Relaxed point defects in SiGe3O8 (Cmmm)

Each is one defect in a periodic cell, named by the atoms that it adds and removes. Nearby atoms may have rearranged, and its site needn't be the most stable one. Unless it was free, the lattice is the bulk crystal's, which may come from another functional.

One interstitial Cu atom (CuGe24O64Si8, charge +1), loosely relaxed in r2SCAN:
97
Lattice="6.1443 -6.1655 5.6446 -6.1443 -6.1655 5.6446 6.1443 -6.1655 -5.6446" pbc="T T T"
O 6.157 -7.343 -4.314
O 4.938 -9.234 -2.828
O 7.329 -9.231 -2.823
Ge 9.208 -9.24 -2.829
O 4.247 -6.37 -2.806
Ge 6.126 -9.25 -1.393
Ge 3.049 -6.187 -1.371
O 3.071 -4.24 -1.361
O 3.071 -10.42 -1.342
O 9.211 -10.407 -1.349
O 3.05 -8.086 -1.339
O 6.157 -7.342 -1.323
Si 6.13 -12.318 -0.001
O 10.457 -12.321 0.024
O 1.264 -9.227 -0.026
Si 3.076 -9.244 -0.002
O 4.872 -9.237 -0.006
O 7.37 -9.222 -0.014
Si 9.172 -9.227 -0.025
O 4.319 -6.159 -0.005
O 1.81 -6.14 -0.002
O 1.243 -3.085 -0.008
Si 3.065 -3.08 0.008
O 6.15 -13.495 1.34
O 0.141 -11.169 1.305
O 6.142 -11.148 1.338
O 3.065 -10.413 1.337
O 9.048 -10.406 1.29
O 3.054 -8.068 1.339
O 0.03 -7.276 1.327
O 6.135 -7.325 1.338
O -0.008 -4.973 1.341
O 3.068 -4.247 1.341
Ge 9.124 -12.444 1.356
Ge 3.086 -12.325 1.376
Ge 6.118 -9.236 1.375
Ge 0.083 -9.11 1.359
Ge 3.068 -6.154 1.386
Ge -0.005 -3.088 1.383
Cu -1.549 -10.746 2.188
O 4.941 -15.403 2.82
Ge 0.095 -12.421 2.84
O 1.914 -12.345 2.826
O 4.269 -12.324 2.818
Ge 6.13 -12.325 2.818
O 8.012 -12.326 2.823
O 1.195 -9.238 2.823
Ge 3.076 -9.24 2.818
O 4.935 -9.239 2.817
O 7.289 -9.217 2.826
Ge 9.106 -9.141 2.845
O -1.881 -6.163 2.818
O 4.262 -6.16 2.82
Ge -0.002 -6.132 2.83
O 1.876 -6.146 2.821
O -1.179 -8.988 2.852
Ge 6.127 -15.411 4.251
O 3.074 -14.232 4.301
O 6.139 -13.49 4.303
Ge 3.091 -12.325 4.264
O -0.014 -11.155 4.278
O 6.134 -11.144 4.293
O 3.069 -10.418 4.295
Ge 0.017 -9.206 4.277
Ge 6.111 -9.237 4.265
O -3.103 -8.054 4.327
O 3.066 -8.073 4.302
O 0.013 -7.306 4.309
O 6.129 -7.331 4.301
Ge 3.075 -6.153 4.251
Ge -3.07 -6.145 4.254
O -0.013 -4.976 4.304
Si -0.007 -12.317 5.649
O 1.815 -12.315 5.636
O 4.329 -12.324 5.649
Si 6.142 -12.296 5.63
O 1.251 -9.257 5.645
Si 3.063 -9.265 5.633
O -1.258 -9.237 5.641
O 4.874 -9.241 5.648
Si -6.118 -6.174 5.624
O -4.313 -6.172 5.633
O -1.814 -6.16 5.639
O 1.795 -6.176 5.617
O 4.893 -15.407 5.67
O 3.046 -14.227 6.975
Ge 3.063 -12.311 7.028
O -0.008 -11.15 6.983
O 3.067 -10.424 6.987
Ge -0.01 -9.242 7.033
O -3.076 -8.071 6.984
O 3.035 -8.116 6.974
Ge -0.006 -12.323 8.46
O 1.874 -12.334 8.466
Ge 3.06 -9.264 8.473
O 1.183 -9.25 8.467
O -0.008 -11.157 9.944

One interstitial Cu atom (CuGe24O64Si8, charge +3), loosely relaxed in r2SCAN:
97
Lattice="6.1443 -6.1655 5.6446 -6.1443 -6.1655 5.6446 6.1443 -6.1655 -5.6446" pbc="T T T"
O 6.2 -7.355 -4.304
O 4.248 -6.162 -2.871
Ge 6.137 -6.185 -2.81
Ge 6.098 -9.249 -1.413
O 3.077 -8.08 -1.359
O 6.136 -7.345 -1.352
Ge 3.09 -6.162 -1.379
O 3.105 -4.255 -1.355
O 3.101 -10.43 -1.342
O 9.227 -10.411 -1.275
Cu 10.758 -10.794 -0.002
O 1.3 -9.247 -0.002
Si 3.118 -9.244 -0.002
O 4.882 -9.239 -0.002
O 7.31 -9.238 -0.002
Si 8.96 -9.099 -0.001
O 4.337 -6.178 -0.002
Si 6.136 -6.169 -0.002
Si 0.009 -6.128 -0.002
O 1.832 -6.147 -0.002
O 1.285 -3.088 -0.002
O 0.003 -11.177 1.268
O 6.132 -11.157 1.338
O 3.101 -10.43 1.338
O 9.225 -10.41 1.271
O 0.033 -7.301 1.338
O 6.136 -7.346 1.347
O -0.004 -4.989 1.338
O 6.154 -13.509 1.356
Ge 9.094 -12.461 1.431
Ge 3.135 -12.339 1.408
Ge 6.098 -9.25 1.409
Ge 0.136 -9.126 1.431
O 3.077 -8.079 1.355
Ge 3.09 -6.162 1.375
O 3.105 -4.255 1.351
Ge 0.03 -3.115 1.379
O 1.876 -12.306 2.802
O 4.272 -12.348 2.849
Ge 6.127 -12.306 2.814
O -1.162 -9.26 2.773
O 1.233 -9.277 2.849
Ge 3.105 -9.281 2.814
O 7.356 -9.28 2.803
Ge -3.051 -9.24 2.834
O 4.96 -9.237 2.848
O -1.872 -6.183 2.792
Ge 6.138 -6.185 2.806
Ge -0.017 -6.14 2.826
O 1.854 -6.146 2.79
Ge -3.04 -3.115 2.826
O -1.185 -3.071 2.792
O 1.212 -3.114 2.837
O 4.983 -15.427 2.867
O 7.999 -12.313 2.851
O 4.249 -6.162 2.867
Ge 6.28 -15.292 4.209
Ge 2.951 -6.296 4.21
Ge -3.009 -6.173 4.232
O 3.032 -14.231 4.299
O 6.176 -13.466 4.303
Ge 3.057 -12.306 4.262
O -0.019 -11.167 4.289
O 6.14 -11.155 4.303
O 3.092 -10.433 4.303
Ge -0.002 -9.26 4.265
Ge 6.174 -9.281 4.262
O -3.049 -8.077 4.292
O 3.053 -8.121 4.303
O 6.201 -7.356 4.299
O 0.01 -7.343 4.285
O -0.013 -4.991 4.303
O 4.975 -15.255 5.643
O 4.322 -12.351 5.643
O 1.802 -12.334 5.643
Si -3.048 -9.253 5.643
O 1.255 -9.275 5.643
Si 3.078 -9.293 5.643
O -1.249 -9.243 5.643
O 4.909 -9.235 5.642
Si -5.868 -6.318 5.641
O 4.251 -6.333 5.642
O -4.22 -6.183 5.643
O -1.792 -6.183 5.643
Si -0.029 -6.178 5.643
O 1.785 -6.175 5.642
O 3.032 -14.231 6.987
Ge 3.057 -12.306 7.023
O -0.018 -11.167 6.996
O 3.092 -10.433 6.983
Ge -0.002 -9.261 7.02
O -3.048 -8.076 6.994
O 3.054 -8.121 6.982
O 1.233 -9.276 8.436
O 1.877 -12.306 8.483
Ge -3.05 -9.24 8.452
O 0.005 -11.179 10.016

One interstitial Cu atom (CuGe24O64Si8, charge +2, atomic moments summing to 1 μB), loosely relaxed in r2SCAN:
97
Lattice="6.1443 -6.1655 5.6446 -6.1443 -6.1655 5.6446 6.1443 -6.1655 -5.6446" pbc="T T T"
O 6.207 -7.354 -4.303
O 4.257 -6.167 -2.865
Ge 6.147 -6.172 -2.819
Ge 6.102 -9.245 -1.41
O 3.079 -8.081 -1.358
O 6.139 -7.34 -1.354
Ge 3.092 -6.165 -1.383
O 3.101 -4.257 -1.353
O 3.1 -10.432 -1.343
O 9.2 -10.41 -1.295
O 1.305 -9.243 -0.002
Si 3.109 -9.245 -0.002
O 4.879 -9.238 -0.002
O 7.314 -9.232 -0.002
Si 8.981 -9.122 -0.002
O 4.339 -6.178 -0.002
Si 6.14 -6.167 -0.002
Si 0.016 -6.134 -0.002
O 1.838 -6.146 -0.002
O 1.28 -3.089 -0.002
O 0.032 -11.177 1.291
O 6.132 -11.154 1.338
O 3.1 -10.433 1.339
O 9.199 -10.41 1.291
O 0.052 -7.293 1.347
O 6.139 -7.34 1.35
O -0.003 -4.984 1.337
O 3.102 -4.257 1.349
O 6.152 -13.507 1.354
Ge 9.12 -12.453 1.415
Ge 3.131 -12.343 1.407
Ge 6.102 -9.245 1.407
Ge 0.111 -9.134 1.415
O 3.079 -8.08 1.354
Ge 3.091 -6.165 1.38
Ge 0.022 -3.106 1.378
O 1.887 -12.314 2.809
O 4.279 -12.349 2.845
Ge 6.14 -12.306 2.814
O 8.011 -12.314 2.841
O -1.17 -9.255 2.779
O 1.221 -9.274 2.84
Ge 3.092 -9.281 2.815
O 7.345 -9.274 2.81
Ge -3.06 -9.25 2.826
O 4.953 -9.238 2.845
O -1.866 -6.184 2.796
Ge 6.147 -6.173 2.815
Ge -0.005 -6.14 2.826
O 1.867 -6.148 2.8
Ge -3.052 -3.115 2.826
O -1.191 -3.072 2.796
O 1.201 -3.108 2.831
O 4.975 -15.421 2.861
O 4.257 -6.167 2.861
Ge 6.255 -15.299 4.225
Ge 2.976 -6.288 4.226
Ge -3.014 -6.177 4.234
O 3.025 -14.233 4.299
O 6.196 -13.458 4.293
Ge 3.065 -12.316 4.263
O -0.015 -11.165 4.291
O 6.141 -11.149 4.304
O 3.09 -10.438 4.304
Ge -0.004 -9.258 4.261
Ge 6.166 -9.271 4.262
O -3.052 -8.082 4.29
O 3.035 -8.128 4.293
O 6.207 -7.355 4.299
O 0.008 -7.342 4.286
O -0.013 -4.989 4.302
Cu 4.616 -16.959 5.642
O 4.984 -15.204 5.642
O 4.33 -12.357 5.643
O 1.807 -12.333 5.643
Si -3.053 -9.254 5.643
O 1.249 -9.276 5.642
Si 3.071 -9.287 5.643
O -1.252 -9.244 5.642
O 4.901 -9.23 5.642
O 4.245 -6.383 5.643
Si -5.892 -6.299 5.642
O -4.225 -6.19 5.643
O -1.792 -6.184 5.643
Si -0.022 -6.176 5.643
O 1.781 -6.179 5.643
O 3.025 -14.232 6.987
Ge 3.065 -12.316 7.022
O -0.014 -11.165 6.994
O 3.09 -10.438 6.981
Ge -0.004 -9.258 7.024
O -3.051 -8.082 6.995
O 3.036 -8.128 6.992
O 1.221 -9.274 8.445
O 1.887 -12.314 8.476
Ge -3.059 -9.25 8.46
O 0.033 -11.178 9.994
